Relaxed surfaces of EuLiF3 (Pm-3m)

Miller indices refer to the conventional cell with roughly a = 3.9 Å. A slab's termination, or an adsorbate's site, needn't be the most stable one. Unless it was free, the lattice is the bulk crystal's, which may come from another functional.

A (110) slab (4 Eu, 12 F and 4 Li atoms, net moment 28 μB), relaxed in r2SCAN with the first 8 atoms held:
20
Lattice="3.8195 0 0 0 5.4016 0 0 0 26.2632" pbc="T T F"
Eu 0 0 11.781
F 0 2.701 11.781
Li 1.91 2.701 11.781
F 1.91 1.35 13.132
F 1.91 4.051 13.132
F 0 0 14.482
Li 1.91 0 14.482
Eu 0 2.701 14.482
F 1.91 1.994 7.987
Li 1.91 0.253 8.924
F 0 5.309 8.971
Eu 0 2.724 9.19
F 1.91 4.037 10.362
F 1.91 1.271 10.513
F 1.91 3.972 15.75
F 1.91 1.336 15.901
Eu 0 0.023 17.073
F 0 2.608 17.292
Li 1.91 2.954 17.339
F 1.91 4.695 18.277

A (211) slab (7 Eu, 21 F and 7 Li atoms, net moment 49 μB), relaxed in r2SCAN:
35
Lattice="5.4016 0 0 0 6.6156 0 0 0 26.3752" pbc="T T F"
F 4.414 0.137 7.887
F 2.274 1.753 8.563
Li 0.02 5.448 8.568
Eu 5.362 2.155 8.715
F 1.47 4.438 8.928
F 4.228 4.271 9.328
Li 2.615 3.213 9.894
Eu 2.848 6.404 9.875
F 0.293 6.531 10.113
F 3.888 1.981 10.729
F 1.142 2.415 10.927
F 2.727 4.406 11.545
Li 5.372 1.096 11.647
Eu 5.378 4.449 11.704
F 4.067 6.543 12.367
F 1.348 0.093 12.537
Eu 2.641 2.205 13.188
F 5.141 2.205 13.188
Li 2.695 5.513 13.188
F 1.348 4.318 13.838
F 4.067 4.483 14.009
Li 5.372 3.315 14.728
Eu 5.378 6.577 14.671
F 2.727 0.005 14.83
F 1.142 1.995 15.448
F 3.888 2.43 15.646
F 0.293 4.495 16.262
Li 2.615 1.197 16.481
Eu 2.848 4.622 16.5
F 4.228 0.14 17.047
F 1.47 6.588 17.447
Eu 5.362 2.256 17.661
F 2.274 2.657 17.812
Li 0.02 5.578 17.807
F 4.414 4.273 18.488

A (100) slab (8 Eu, 24 F and 8 Li atoms, net moment 56 μB), relaxed in r2SCAN with the first 14 atoms held:
40
Lattice="3.8195 0 0 0 7.639 0 0 0 30.7381" pbc="T T F"
Eu 0 0 13.459
F 1.91 1.91 13.459
Eu 0 3.82 13.459
F 1.91 5.729 13.459
F 1.91 0 15.369
F 0 1.91 15.369
Li 1.91 1.91 15.369
F 1.91 3.82 15.369
F 0 5.729 15.369
Li 1.91 5.729 15.369
Eu 0 0 17.279
F 1.91 1.91 17.279
Eu 0 3.82 17.279
F 1.91 5.729 17.279
Li 1.91 1.946 7.733
F 0 1.484 7.819
F 1.91 3.737 8.056
Eu 0 3.793 9.511
F 1.91 6.063 9.497
F 1.91 1.662 9.639
Eu 0 0.028 9.81
F 1.91 3.822 11.439
F 0 1.918 11.547
Li 1.91 1.924 11.548
F 0 5.694 11.509
Li 1.91 5.72 11.495
F 1.91 7.634 11.677
F 1.91 3.815 19.061
F 0 1.875 19.229
Li 1.91 1.901 19.243
F 0 5.738 19.191
Li 1.91 5.744 19.19
F 1.91 0.002 19.299
Eu 0 3.847 20.928
F 1.91 5.481 21.099
F 1.91 2.243 21.241
Eu 0 7.613 21.227
F 1.91 7.556 22.682
F 0 5.304 22.919
Li 1.91 5.766 23.005

A (310) slab (9 Eu, 27 F and 9 Li atoms, net moment 63 μB), relaxed in r2SCAN with the first 17 atoms held:
45
Lattice="3.8195 0 0 0 12.0784 0 0 0 26.3305" pbc="T T F"
F 1.91 1.812 11.354
F 1.91 7.851 11.354
F 0 0 11.957
Li 1.91 0 11.957
Eu 0 6.039 11.957
F 1.91 4.227 12.561
F 1.91 10.267 12.561
Eu 0 2.416 13.165
F 0 8.455 13.165
Li 1.91 8.455 13.165
F 1.91 0.604 13.769
F 1.91 6.643 13.769
F 0 4.831 14.373
Li 1.91 4.831 14.373
Eu 0 10.871 14.373
F 1.91 3.02 14.977
F 1.91 9.059 14.977
F 1.91 0.758 8.047
Li 1.91 10.872 8.275
F 0 10.912 8.475
Eu 0 4.816 8.56
F 1.91 3.326 8.741
F 1.91 9.114 9.11
Eu 0 1.022 9.419
F 0 7.06 9.509
Li 1.91 7.372 9.55
F 1.91 5.465 10.172
F 1.91 11.446 10.214
Eu 0 9.667 10.585
F 0 3.634 10.748
Li 1.91 3.572 10.738
F 0 1.248 15.618
Li 1.91 1.231 15.573
Eu 0 7.409 15.613
F 1.91 11.522 16.133
F 1.91 5.24 16.303
Eu 0 3.64 16.643
F 0 9.784 16.775
Li 1.91 9.611 17.099
F 1.91 7.705 17.224
F 1.91 2 17.563
Eu 0 12.04 17.815
Li 1.91 6.069 18.027
F 0 5.496 18.178
F 1.91 11.006 18.725

A (210) slab (6 Eu, 18 F and 6 Li atoms, net moment 42 μB), relaxed in r2SCAN with the first 10 atoms held:
30
Lattice="3.8195 0 0 0 8.5407 0 0 0 24.8548" pbc="T T F"
Eu 0 1.708 11.146
F 1.91 5.978 11.146
F 1.91 0 12
F 0 4.27 12
Li 1.91 4.27 12
F 1.91 2.562 12.854
Eu 0 6.833 12.854
F 0 0.854 13.708
Li 1.91 0.854 13.708
F 1.91 5.124 13.708
Eu 0 0.031 7.927
F 1.91 4.472 8.084
F 1.91 7.079 8.349
F 0 2.424 8.573
Li 1.91 2.71 8.56
F 1.91 0.874 9.402
Eu 0 5.027 9.405
F 0 7.66 10.246
Li 1.91 7.657 10.289
F 1.91 3.309 10.355
F 1.91 7.647 14.424
Eu 0 3.549 14.683
F 0 6.057 15.337
F 1.91 1.592 15.473
Li 1.91 5.999 15.694
F 1.91 4.133 16.14
Eu 0 8.507 16.096
Li 1.91 2.588 17.115
F 1.91 7.536 17.071
F 0 2.149 17.202
